Relaxed structures from a DFT study of vanadium on S's site in free-standing monolayer 2H-MoS2

They can include metastable forms and reference structures, such as a clean host or a free molecule. Learned potentials proposed many of the starting structures, and made any amorphous part.

A slab (Mo36S71V, charge -2, net moment 5 μB), relaxed in r2SCAN+rVV10:
108
Lattice="19.0338 0 0 -9.5169 16.4837 0 0 0 19" pbc="T T F"
S 0.014 1.824 7.696
S 3.227 1.82 7.735
S 1.588 4.672 7.715
S -7.897 15.526 7.737
S 7.852 15.519 7.715
S 6.368 1.83 7.842
S 15.862 1.832 7.786
S -1.586 4.576 7.788
S 4.775 4.582 7.825
S -0.009 7.367 7.82
S 3.181 7.358 7.825
S 1.578 10.09 7.848
S -6.333 12.801 7.844
S 3.153 12.819 7.848
S 6.322 12.798 7.825
S 9.523 12.805 7.826
S -4.746 15.56 7.836
S 4.718 15.555 7.819
S 9.526 1.834 7.877
S 12.696 1.837 7.862
S 7.944 4.577 7.869
S 11.114 4.577 7.882
S 14.285 4.573 7.865
S -3.174 7.317 7.863
S 6.352 7.329 7.857
S 9.527 7.32 7.877
S 12.696 7.318 7.883
S -4.756 10.064 7.878
S -1.595 10.085 7.864
S 4.754 10.076 7.851
S 7.932 10.065 7.857
S 11.111 10.062 7.87
S -3.173 12.819 7.868
S -0.008 12.825 7.865
S -1.586 15.569 7.867
S 1.571 15.569 7.863
Mo 1.605 2.81 9.184
Mo 9.47 16.44 9.187
Mo 3.132 0.022 9.328
Mo -1.516 2.703 9.294
Mo 0.012 5.502 9.33
Mo 6.344 16.469 9.329
Mo 6.336 0.009 9.404
Mo 9.512 -0.001 9.426
Mo 4.76 2.731 9.358
Mo 7.927 2.745 9.422
Mo 11.118 2.744 9.431
Mo 14.313 2.733 9.397
Mo -3.141 5.468 9.397
Mo 3.158 5.51 9.35
Mo 6.34 5.495 9.401
Mo 9.522 5.493 9.433
Mo 12.707 5.484 9.433
Mo -4.748 8.23 9.432
Mo -1.584 8.243 9.405
Mo 4.755 8.245 9.401
Mo 7.933 8.24 9.42
Mo 11.107 8.238 9.433
Mo 1.587 8.251 9.386
Mo -6.345 10.993 9.424
Mo -3.175 10.993 9.427
Mo -0.003 10.993 9.416
Mo 3.166 10.993 9.406
Mo 6.34 10.991 9.402
Mo 9.515 10.992 9.402
Mo -7.917 13.744 9.359
Mo -4.771 13.738 9.405
Mo -1.589 13.738 9.423
Mo 1.581 13.737 9.415
Mo 4.751 13.73 9.386
Mo 7.911 13.742 9.351
Mo 3.172 16.481 9.404
S 15.987 1.798 10.897
S 3.002 1.854 10.891
S -1.494 4.483 10.897
S 1.547 4.518 10.858
S 4.725 4.564 10.915
S 0.011 7.303 10.926
S 3.16 7.312 10.937
S 6.351 12.839 10.937
S 9.513 12.857 10.916
S -4.813 15.599 10.923
S 4.783 15.57 10.925
S 7.962 15.633 10.858
S -8.038 15.708 10.893
S 6.31 1.835 10.959
S 9.519 1.83 10.98
S 12.729 1.823 10.965
S 7.916 4.579 10.972
S 11.115 4.572 10.987
S 14.321 4.552 10.965
S -3.145 7.295 10.966
S 6.332 7.322 10.962
S 9.515 7.327 10.984
S 12.7 7.318 10.988
S -4.757 10.072 10.981
S -1.584 10.069 10.971
S 1.586 10.067 10.959
S 4.756 10.075 10.958
S 7.928 10.086 10.962
S 11.095 10.085 10.973
S -6.366 12.85 10.96
S -3.188 12.833 10.973
S -0.001 12.821 10.973
S 3.177 12.824 10.959
S -1.605 15.575 10.972
S 1.591 15.568 10.97
V 0.502 1.55 11.304

A slab (Mo36S71V, charge -2, net moment 1 μB), relaxed in HSE06:
108
Lattice="18.902 0 0 -9.451 16.3696 0 0 0 19" pbc="T T F"
S 0.002 1.825 7.743
S 3.214 1.801 7.797
S 15.7 1.802 7.81
S -1.576 4.581 7.828
S 1.581 4.605 7.805
S -7.828 15.436 7.807
S 7.815 15.422 7.793
S 6.32 1.82 7.905
S 9.453 1.82 7.931
S 12.589 1.821 7.909
S 4.741 4.554 7.893
S 7.888 4.551 7.93
S 11.029 4.551 7.937
S 14.175 4.552 7.913
S -3.156 7.277 7.925
S -0.005 7.298 7.896
S 3.158 7.291 7.902
S 6.308 7.282 7.929
S 9.458 7.277 7.946
S 12.605 7.278 7.946
S -4.728 10 7.947
S -1.581 10.006 7.933
S 1.57 10.009 7.922
S 4.725 10.001 7.926
S 7.882 10.004 7.933
S 11.031 10.005 7.944
S -6.301 12.726 7.923
S -3.15 12.724 7.932
S -0.008 12.725 7.93
S 3.137 12.722 7.916
S 6.29 12.717 7.901
S 9.457 12.726 7.904
S -4.695 15.442 7.887
S 4.684 15.439 7.875
S -1.567 15.454 7.923
S 1.558 15.455 7.918
Mo 18.885 0.005 9.253
Mo 1.601 2.726 9.265
Mo 17.324 2.698 9.293
Mo 3.157 0.019 9.379
Mo 15.737 0.001 9.371
Mo 4.717 2.724 9.418
Mo 14.192 2.717 9.429
Mo -3.129 5.436 9.441
Mo 0.009 5.443 9.392
Mo 3.142 5.451 9.415
Mo 4.72 13.639 9.443
Mo -7.886 13.672 9.435
Mo 7.873 13.655 9.417
Mo 3.146 16.365 9.447
Mo 6.301 0.001 9.452
Mo 9.449 -0.001 9.471
Mo 7.874 2.729 9.47
Mo 11.032 2.726 9.474
Mo 6.301 5.455 9.463
Mo 9.455 5.456 9.484
Mo 12.611 5.45 9.479
Mo -4.718 8.177 9.488
Mo -1.575 8.177 9.465
Mo 1.577 8.18 9.453
Mo 4.723 8.181 9.467
Mo 7.877 8.189 9.482
Mo 11.031 8.188 9.492
Mo -6.302 10.923 9.486
Mo -3.151 10.912 9.485
Mo -0.002 10.909 9.475
Mo 3.147 10.91 9.468
Mo 6.299 10.918 9.468
Mo 9.452 10.927 9.473
Mo -4.73 13.647 9.461
Mo -1.578 13.641 9.475
Mo 1.571 13.639 9.468
S 3.055 1.827 10.92
S 15.844 1.799 10.926
S -1.505 4.434 10.934
S 1.541 4.454 10.912
S -7.937 15.599 10.922
S 7.91 15.552 10.898
S 6.271 1.822 10.993
S 9.45 1.817 11.017
S 12.632 1.812 10.995
S 4.7 4.533 10.974
S 7.868 4.544 11.018
S 11.035 4.541 11.025
S 14.209 4.52 10.993
S -3.13 7.24 11.011
S 0.006 7.234 10.978
S 3.14 7.246 10.992
S 6.292 7.271 11.015
S 9.45 7.275 11.03
S 12.612 7.266 11.031
S -4.725 10.003 11.03
S -1.571 9.991 11.021
S 1.575 9.991 11.012
S 4.723 10.001 11.012
S 7.875 10.019 11.019
S 11.021 10.02 11.029
S -3.161 12.742 11.019
S -0.001 12.729 11.018
S 3.158 12.736 11.005
S -6.322 12.772 11.006
S 6.31 12.761 10.988
S 9.442 12.776 10.986
S -4.756 15.485 10.974
S -1.584 15.466 11.013
S 1.581 15.462 11.008
S 4.746 15.47 10.964
V 0.063 1.71 11.257

A slab (Mo36S71V, charge +1, net moment 2 μB), relaxed in HSE06:
108
Lattice="18.902 0 0 -9.451 16.3696 0 0 0 19" pbc="T T F"
S -0.006 1.815 7.662
S 15.713 1.812 7.732
S -1.583 4.597 7.708
S -7.836 15.427 7.707
S 7.849 15.429 7.731
S 3.138 1.844 7.765
S 6.294 1.832 7.822
S 9.449 1.829 7.833
S 12.601 1.837 7.821
S 1.591 4.523 7.765
S 4.726 4.547 7.825
S 7.871 4.55 7.839
S 11.018 4.55 7.833
S 14.162 4.55 7.806
S -3.159 7.286 7.799
S 0.01 7.294 7.788
S 3.159 7.263 7.821
S 6.301 7.27 7.838
S 9.445 7.272 7.838
S 12.594 7.276 7.824
S -4.727 10.003 7.815
S -1.571 10.011 7.806
S 1.587 10.007 7.816
S 4.733 9.996 7.832
S 7.875 9.994 7.833
S 11.023 9.996 7.824
S -6.296 12.719 7.8
S -3.142 12.732 7.807
S 0.009 12.737 7.816
S 3.158 12.729 7.82
S 6.316 12.722 7.82
S 9.447 12.717 7.805
S -4.704 15.459 7.788
S -1.566 15.468 7.816
S 1.577 15.468 7.82
S 4.714 15.454 7.797
Mo 0.026 -0.002 9.183
Mo -1.561 2.752 9.185
Mo 3.134 0.009 9.298
Mo 15.768 0.009 9.302
Mo 1.498 2.684 9.275
Mo 14.2 2.74 9.35
Mo -0.001 5.438 9.298
Mo -3.143 5.451 9.33
Mo -1.573 8.182 9.344
Mo -4.727 13.644 9.344
Mo -7.877 13.65 9.329
Mo 7.898 13.655 9.348
Mo 6.297 0.005 9.356
Mo 9.454 0.005 9.372
Mo 12.612 0.009 9.36
Mo 4.696 2.728 9.361
Mo 7.866 2.73 9.382
Mo 11.03 2.733 9.381
Mo 3.135 5.431 9.361
Mo 6.293 5.452 9.386
Mo 9.448 5.456 9.388
Mo 12.603 5.458 9.373
Mo -4.724 8.184 9.363
Mo 1.578 8.179 9.356
Mo 4.723 8.175 9.381
Mo 7.874 8.182 9.388
Mo 11.025 8.184 9.379
Mo -6.3 10.915 9.363
Mo -3.148 10.914 9.358
Mo 0.005 10.913 9.36
Mo 3.156 10.913 9.372
Mo 6.307 10.913 9.38
Mo 9.453 10.913 9.372
Mo -1.572 13.645 9.36
Mo 1.584 13.646 9.366
Mo 4.739 13.646 9.36
S -1.527 4.484 10.835
S -7.908 15.534 10.835
S 3.048 1.799 10.858
S 6.272 1.814 10.914
S 9.449 1.819 10.926
S 12.629 1.827 10.909
S 15.868 1.814 10.876
S 1.507 4.469 10.858
S 4.702 4.533 10.921
S 7.869 4.543 10.935
S 11.033 4.549 10.931
S 14.199 4.553 10.898
S -0.002 7.246 10.875
S -3.137 7.26 10.894
S 3.132 7.253 10.914
S 6.294 7.271 10.935
S 9.453 7.276 10.935
S 12.609 7.277 10.921
S -4.72 10.006 10.909
S -1.572 9.997 10.901
S 1.574 9.997 10.91
S 4.725 10.002 10.925
S 7.881 10.008 10.93
S 11.032 10.009 10.92
S -3.155 12.738 10.901
S 0.003 12.733 10.909
S 3.162 12.739 10.913
S 9.467 12.748 10.898
S -6.307 12.751 10.894
S 6.322 12.752 10.908
S -4.752 15.473 10.876
S -1.581 15.462 10.91
S 1.587 15.467 10.914
S 4.757 15.478 10.884
S 7.929 15.561 10.875
V -0.586 1.474 11.338

A slab (Mo36S71V, net moment 3 μB), relaxed in HSE06:
108
Lattice="18.902 0 0 -9.451 16.3696 0 0 0 19" pbc="T T F"
S 0.003 1.818 7.675
S 15.703 1.808 7.721
S -1.578 4.615 7.707
S -7.819 15.422 7.712
S 7.854 15.436 7.735
S 3.151 1.835 7.77
S 6.299 1.829 7.831
S 9.448 1.826 7.841
S 12.593 1.829 7.821
S 1.589 4.53 7.774
S 4.726 4.547 7.837
S 7.871 4.55 7.849
S 11.017 4.55 7.838
S 14.162 4.555 7.803
S -3.154 7.294 7.804
S 0.015 7.297 7.799
S 3.16 7.265 7.836
S 9.445 7.274 7.848
S 12.596 7.28 7.829
S -4.72 10.004 7.822
S -1.564 10.013 7.818
S 1.591 10.008 7.832
S 4.735 9.999 7.849
S 7.875 9.998 7.845
S 11.025 10 7.832
S -6.284 12.716 7.803
S -3.132 12.73 7.816
S 0.015 12.735 7.829
S 3.161 12.729 7.835
S 6.317 12.728 7.833
S 9.448 12.721 7.812
S -4.693 15.455 7.794
S -1.56 15.465 7.826
S 1.578 15.463 7.83
S 4.713 15.451 7.802
S 6.301 7.272 7.853
Mo -1.579 2.759 9.172
Mo -9.408 16.368 9.186
Mo 3.149 0.001 9.303
Mo 15.767 0.017 9.299
Mo 1.517 2.68 9.284
Mo 14.194 2.737 9.342
Mo -0.002 5.443 9.305
Mo -3.142 5.456 9.326
Mo -7.866 13.645 9.329
Mo 6.304 0.001 9.365
Mo 9.457 0.003 9.382
Mo 12.612 0.008 9.366
Mo 4.702 2.724 9.368
Mo 7.869 2.729 9.391
Mo 11.03 2.732 9.384
Mo 3.136 5.432 9.371
Mo 6.293 5.451 9.397
Mo 9.449 5.457 9.395
Mo 12.605 5.459 9.373
Mo -4.72 8.186 9.368
Mo -1.569 8.185 9.353
Mo 1.58 8.181 9.37
Mo 4.724 8.177 9.396
Mo 7.876 8.185 9.399
Mo 11.028 8.186 9.385
Mo -6.294 10.915 9.369
Mo -3.142 10.914 9.367
Mo 0.009 10.914 9.374
Mo 3.159 10.915 9.388
Mo 6.31 10.919 9.393
Mo 9.456 10.918 9.38
Mo -4.717 13.641 9.351
Mo -1.566 13.643 9.372
Mo 1.587 13.646 9.38
Mo 4.741 13.65 9.372
Mo 7.901 13.665 9.356
S 15.874 1.835 10.843
S -1.533 4.475 10.831
S -7.899 15.524 10.83
S 3.055 1.79 10.87
S 6.276 1.811 10.922
S 9.454 1.819 10.933
S 12.634 1.827 10.911
S 1.504 4.462 10.868
S 4.701 4.529 10.93
S 7.872 4.542 10.943
S 11.038 4.548 10.933
S 14.203 4.548 10.894
S -0.002 7.245 10.886
S -3.135 7.257 10.897
S 3.133 7.251 10.926
S 6.296 7.271 10.946
S 9.457 7.277 10.942
S 12.613 7.276 10.924
S -4.716 10.006 10.916
S -1.569 9.996 10.913
S 1.577 9.998 10.925
S 4.73 10.005 10.939
S 7.886 10.013 10.94
S 11.036 10.013 10.926
S -3.149 12.736 10.911
S 0.007 12.734 10.922
S 3.167 12.743 10.927
S -6.301 12.75 10.898
S 6.328 12.763 10.919
S 9.472 12.758 10.903
S -4.744 15.468 10.884
S -1.576 15.461 10.921
S 1.592 15.468 10.924
S 4.766 15.488 10.889
S 7.949 15.586 10.863
V -0.443 1.57 11.325

A slab (Mo36S71V, net moment 1 μB), relaxed in HSE06:
108
Lattice="18.902 0 0 -9.451 16.3696 0 0 0 19" pbc="T T F"
S 0 1.821 7.72
S 3.207 1.785 7.786
S 15.696 1.785 7.787
S -1.589 4.615 7.784
S 1.59 4.616 7.783
S -7.874 15.45 7.843
S 7.875 15.45 7.844
S 6.316 1.82 7.89
S 9.451 1.821 7.91
S 12.587 1.82 7.89
S 4.735 4.559 7.888
S 7.88 4.554 7.917
S 11.023 4.554 7.917
S 14.168 4.559 7.889
S -3.165 7.281 7.905
S 0 7.314 7.873
S 3.166 7.281 7.905
S 6.306 7.284 7.924
S 9.451 7.283 7.931
S 12.596 7.284 7.924
S -4.733 10.006 7.925
S -1.58 10.011 7.911
S 1.581 10.011 7.911
S 4.733 10.006 7.925
S 7.879 10.007 7.931
S 11.024 10.007 7.931
S -6.308 12.729 7.912
S -3.148 12.724 7.911
S 0 12.729 7.912
S 3.149 12.724 7.911
S 6.309 12.729 7.912
S 9.451 12.73 7.911
S -4.705 15.44 7.878
S 4.706 15.44 7.878
S -1.568 15.455 7.903
S 1.569 15.455 7.903
Mo -1.574 2.746 9.233
Mo 1.575 2.746 9.231
Mo 0.001 0.067 9.339
Mo 6.299 0 9.437
Mo 12.603 0 9.438
Mo 4.713 2.727 9.408
Mo 14.19 2.727 9.408
Mo -3.139 5.438 9.424
Mo 3.139 5.438 9.424
Mo 0 5.455 9.364
Mo -1.577 8.182 9.444
Mo 1.577 8.182 9.444
Mo -4.727 13.643 9.449
Mo 4.728 13.643 9.449
Mo -7.886 13.666 9.442
Mo 7.887 13.666 9.442
Mo -6.309 16.367 9.384
Mo 6.309 16.368 9.384
Mo 9.451 0 9.455
Mo 7.873 2.729 9.456
Mo 11.03 2.728 9.456
Mo 6.297 5.456 9.46
Mo 9.451 5.459 9.471
Mo 12.606 5.456 9.46
Mo -4.725 8.183 9.469
Mo 4.726 8.183 9.469
Mo 7.876 8.189 9.479
Mo 11.027 8.189 9.479
Mo -6.304 10.922 9.473
Mo -3.151 10.913 9.466
Mo 0 10.91 9.46
Mo 3.152 10.913 9.466
Mo 6.305 10.922 9.473
Mo 9.451 10.923 9.475
Mo -1.575 13.64 9.458
Mo 1.576 13.64 9.458
S 3.045 1.82 10.893
S 15.857 1.821 10.893
S -1.494 4.447 10.936
S 1.495 4.447 10.936
S -7.913 15.556 10.945
S 7.915 15.557 10.945
S 6.271 1.82 10.981
S 9.451 1.818 11.003
S 12.632 1.82 10.981
S 4.704 4.525 10.977
S 7.869 4.542 11.01
S 11.034 4.542 11.01
S 14.198 4.525 10.977
S -3.136 7.246 10.992
S 0 7.241 10.961
S 3.137 7.246 10.992
S 6.295 7.269 11.019
S 9.451 7.275 11.025
S 12.608 7.269 11.019
S -4.725 10.006 11.017
S -1.573 9.993 11.005
S 1.574 9.993 11.005
S 4.725 10.006 11.017
S 7.876 10.014 11.025
S 11.026 10.014 11.025
S -3.155 12.739 11.006
S 0 12.732 11.006
S 3.156 12.739 11.006
S -6.313 12.762 11.003
S 6.313 12.763 11.003
S 9.451 12.766 11.002
S -4.748 15.478 10.968
S -1.583 15.465 10.998
S 1.583 15.465 10.998
S 4.749 15.478 10.968
V 0.004 2.32 11.28

A slab (Mo36S71V, charge -1, net moment 2 μB), relaxed in HSE06:
108
Lattice="18.902 0 0 -9.451 16.3696 0 0 0 19" pbc="T T F"
S -0.006 1.823 7.739
S 3.198 1.799 7.797
S 15.686 1.799 7.789
S -1.585 4.602 7.796
S 1.572 4.582 7.815
S -7.82 15.42 7.78
S 7.825 15.433 7.794
S 6.312 1.819 7.886
S 9.444 1.818 7.906
S 12.577 1.817 7.884
S 7.868 4.549 7.913
S 11.011 4.549 7.907
S 4.723 4.552 7.893
S 14.157 4.554 7.874
S -3.161 7.289 7.884
S 0 7.297 7.878
S 3.151 7.276 7.906
S 6.293 7.277 7.921
S 9.44 7.277 7.92
S 12.589 7.28 7.906
S -4.729 10.002 7.904
S -1.575 10.007 7.9
S 1.577 10.005 7.91
S 4.723 10 7.923
S 7.866 10.003 7.919
S 11.017 10.003 7.91
S -6.294 12.714 7.88
S -3.139 12.719 7.893
S 0.003 12.725 7.906
S 3.144 12.721 7.908
S 6.297 12.724 7.902
S 9.441 12.727 7.886
S -4.688 15.438 7.856
S 4.691 15.441 7.869
S -1.563 15.452 7.895
S 1.564 15.451 7.899
Mo -9.438 16.366 9.247
Mo 1.577 2.7 9.283
Mo 17.298 2.726 9.261
Mo 15.74 0.011 9.369
Mo 4.713 2.717 9.412
Mo 11.021 2.726 9.449
Mo 14.175 2.725 9.403
Mo -0.012 5.447 9.381
Mo 3.129 5.436 9.426
Mo 12.596 5.455 9.443
Mo 15.751 5.451 9.402
Mo -1.579 8.183 9.436
Mo 1.569 8.18 9.447
Mo 14.174 8.183 9.448
Mo -6.303 10.915 9.448
Mo -3.15 10.91 9.449
Mo -4.721 13.636 9.425
Mo -1.574 13.636 9.448
Mo 4.722 13.643 9.442
Mo -7.874 13.651 9.402
Mo 7.879 13.669 9.42
Mo -6.289 16.364 9.359
Mo -3.146 16.363 9.428
Mo 3.143 16.368 9.433
Mo 7.868 2.724 9.452
Mo 6.288 5.451 9.458
Mo 9.443 5.455 9.462
Mo 4.716 8.179 9.468
Mo 7.868 8.186 9.47
Mo 11.02 8.187 9.461
Mo -0.002 10.909 9.455
Mo 3.146 10.911 9.464
Mo 6.298 10.92 9.466
Mo 9.446 10.922 9.454
Mo 1.573 13.638 9.454
Mo -0.002 16.365 9.45
S 3.06 1.796 10.912
S 15.836 1.824 10.907
S 1.505 4.438 10.924
S -1.548 4.459 10.903
S -7.909 15.545 10.891
S -4.746 15.467 10.949
S 7.929 15.589 10.913
S 6.272 1.809 10.979
S 9.447 1.815 10.999
S 12.621 1.819 10.977
S 4.693 4.521 10.978
S 7.863 4.539 11.005
S 11.029 4.543 10.999
S 14.193 4.534 10.961
S -3.144 7.249 10.977
S -0.011 7.239 10.966
S 3.127 7.242 10.995
S 6.289 7.266 11.013
S 9.448 7.275 11.012
S 12.603 7.27 10.998
S -4.728 10.003 10.996
S -1.579 9.992 10.996
S 1.568 9.992 11.005
S 4.721 10.004 11.013
S 7.876 10.016 11.011
S 11.024 10.015 11.001
S -3.158 12.734 10.989
S -0.004 12.73 11.001
S 3.154 12.739 11.003
S -6.312 12.756 10.973
S 6.315 12.767 10.99
S 9.455 12.771 10.971
S -1.584 15.458 10.991
S 1.579 15.463 10.995
S 4.746 15.481 10.96
V -0.049 1.709 11.261

A slab (Mo36S71V, charge +1, net moment 2 μB), relaxed in rev-vdW-DF2:
108
Lattice="19.0201 0 0 -9.5101 16.4719 0 0 0 19" pbc="T T F"
S 0 1.834 7.723
S 3.224 1.803 7.788
S 15.797 1.804 7.789
S -1.598 4.627 7.8
S 1.598 4.629 7.797
S -7.947 15.552 7.845
S 7.947 15.552 7.845
S 6.354 1.834 7.894
S 9.51 1.835 7.912
S 12.667 1.834 7.894
S 4.765 4.586 7.891
S 7.93 4.582 7.918
S 11.091 4.582 7.919
S 14.256 4.587 7.892
S -3.188 7.316 7.906
S 3.189 7.317 7.905
S 6.348 7.326 7.923
S 9.511 7.326 7.93
S 12.673 7.326 7.924
S 0 7.351 7.872
S -4.765 10.064 7.923
S -1.592 10.067 7.908
S 1.592 10.067 7.908
S 4.765 10.065 7.922
S 7.93 10.067 7.927
S 11.091 10.067 7.928
S -6.352 12.809 7.909
S -3.172 12.803 7.908
S 0 12.806 7.909
S 3.172 12.803 7.908
S 6.352 12.809 7.908
S 9.51 12.808 7.909
S -4.742 15.539 7.88
S 4.742 15.539 7.879
S -1.58 15.553 7.902
S 1.58 15.553 7.902
Mo 1.586 2.739 9.267
Mo 17.435 2.737 9.27
Mo 3.15 0.01 9.403
Mo 15.87 0.01 9.403
Mo 0 0.09 9.372
Mo 4.737 2.744 9.436
Mo 14.283 2.744 9.437
Mo 0 5.485 9.388
Mo 3.163 5.464 9.449
Mo 6.335 0.002 9.458
Mo 9.51 0 9.474
Mo 12.685 0.002 9.458
Mo 7.921 2.746 9.48
Mo 11.099 2.746 9.48
Mo 6.338 5.489 9.483
Mo 9.51 5.493 9.493
Mo 12.683 5.489 9.484
Mo 15.859 5.463 9.451
Mo -1.587 8.224 9.464
Mo 1.588 8.224 9.463
Mo 4.758 8.231 9.489
Mo 7.926 8.239 9.498
Mo 11.094 8.239 9.499
Mo 14.263 8.231 9.49
Mo -3.174 10.978 9.483
Mo 0 10.974 9.476
Mo 3.174 10.978 9.482
Mo 6.347 10.989 9.49
Mo 9.51 10.991 9.493
Mo 12.674 10.989 9.491
Mo -4.762 13.728 9.467
Mo -1.588 13.724 9.474
Mo 1.588 13.724 9.474
Mo 4.762 13.728 9.467
Mo -7.938 13.753 9.464
Mo 7.938 13.753 9.463
S 3.062 1.827 10.951
S 6.309 1.83 11.026
S 9.51 1.827 11.046
S 12.711 1.83 11.026
S 15.957 1.826 10.952
S -1.5 4.476 10.997
S 1.502 4.479 10.995
S 4.738 4.554 11.025
S 14.282 4.554 11.027
S -3.159 7.289 11.033
S 0 7.285 11.004
S 3.16 7.289 11.032
S -1.584 10.051 11.042
S 1.585 10.051 11.041
S -6.354 12.84 11.042
S -3.177 12.817 11.043
S 0 12.809 11.041
S 3.177 12.817 11.042
S 6.354 12.84 11.042
S 9.51 12.842 11.044
S -4.787 15.576 11.005
S -1.595 15.56 11.037
S 1.595 15.56 11.037
S 4.787 15.576 11.005
S -7.968 15.656 10.98
S 7.968 15.656 10.98
S 7.92 4.571 11.055
S 11.1 4.57 11.055
S 6.337 7.315 11.061
S 9.51 7.321 11.067
S 12.684 7.315 11.062
S -4.756 10.068 11.056
S 4.757 10.068 11.055
S 7.926 10.076 11.064
S 11.094 10.076 11.065
V 0.006 2.514 11.277

A slab (Mo36S71V, net moment 1 μB), relaxed in rev-vdW-DF2:
108
Lattice="19.0201 0 0 -9.5101 16.4719 0 0 0 19" pbc="T T F"
S -0.001 1.83 7.763
S 15.778 1.803 7.84
S 7.867 15.507 7.841
S 3.172 1.839 7.924
S -1.575 4.649 7.854
S 1.595 4.574 7.924
S -7.859 15.528 7.856
S 4.71 15.53 7.937
S 6.338 1.84 7.991
S 9.504 1.837 8.004
S 12.667 1.842 7.977
S 4.758 4.578 7.988
S 7.922 4.578 8.01
S 11.088 4.578 8.003
S 14.255 4.577 7.961
S -3.176 7.333 7.97
S 3.177 7.315 7.991
S 6.341 7.318 8.011
S 9.506 7.319 8.011
S 12.676 7.321 7.998
S 0.011 7.351 7.956
S -4.756 10.065 7.994
S -1.584 10.075 7.985
S 1.591 10.071 7.992
S 4.758 10.058 8.005
S 7.923 10.059 8.003
S 11.093 10.062 7.998
S -6.333 12.8 7.971
S -3.162 12.808 7.985
S 0.001 12.812 7.992
S 3.164 12.799 7.987
S 6.344 12.794 7.979
S 9.506 12.802 7.962
S -4.725 15.551 7.956
S -1.578 15.56 7.991
S 1.571 15.557 7.987
Mo 18.993 0.008 9.308
Mo 17.428 2.72 9.306
Mo 1.505 2.7 9.443
Mo 6.336 16.468 9.439
Mo 3.169 0.014 9.478
Mo 6.338 0.003 9.549
Mo 12.682 0.003 9.535
Mo 4.725 2.744 9.539
Mo 14.295 2.74 9.511
Mo -3.153 5.473 9.501
Mo 0.013 5.484 9.477
Mo 3.154 5.467 9.54
Mo -1.581 8.233 9.538
Mo 1.587 8.233 9.549
Mo -7.932 13.749 9.502
Mo -4.756 13.731 9.538
Mo 4.758 13.726 9.536
Mo 7.936 13.755 9.513
Mo 9.509 0.002 9.565
Mo 7.916 2.746 9.573
Mo 11.099 2.747 9.567
Mo 6.332 5.486 9.574
Mo 9.509 5.489 9.579
Mo 12.688 5.485 9.558
Mo -4.75 8.231 9.558
Mo 4.751 8.228 9.573
Mo 7.924 8.236 9.579
Mo 11.095 8.236 9.572
Mo -6.342 10.987 9.558
Mo -3.169 10.982 9.558
Mo 0.002 10.981 9.559
Mo 3.172 10.98 9.565
Mo 6.343 10.984 9.567
Mo 9.509 10.99 9.558
Mo -1.585 13.729 9.559
Mo 1.587 13.728 9.558
S 15.999 1.798 11.037
S -1.519 4.46 10.997
S -7.992 15.67 10.997
S 7.972 15.702 11.039
S 3.057 1.818 11.061
S 6.304 1.828 11.122
S 9.511 1.83 11.135
S 12.721 1.832 11.103
S 1.519 4.485 11.061
S 4.724 4.558 11.121
S 7.917 4.571 11.145
S 11.109 4.573 11.137
S 14.305 4.559 11.091
S -3.151 7.285 11.099
S -0.001 7.287 11.086
S 3.151 7.292 11.122
S 6.333 7.316 11.145
S 9.513 7.322 11.146
S 12.692 7.314 11.13
S -4.754 10.067 11.125
S -1.584 10.055 11.12
S 1.583 10.058 11.127
S 4.755 10.067 11.136
S 7.929 10.079 11.138
S 11.095 10.079 11.13
S -6.362 12.846 11.1
S -3.179 12.818 11.12
S 0.002 12.813 11.126
S 3.181 12.82 11.122
S 6.362 12.846 11.105
S 9.516 12.853 11.092
S -4.786 15.573 11.086
S -1.593 15.56 11.126
S 1.598 15.563 11.121
S 4.788 15.576 11.068
V -0.435 1.583 11.237
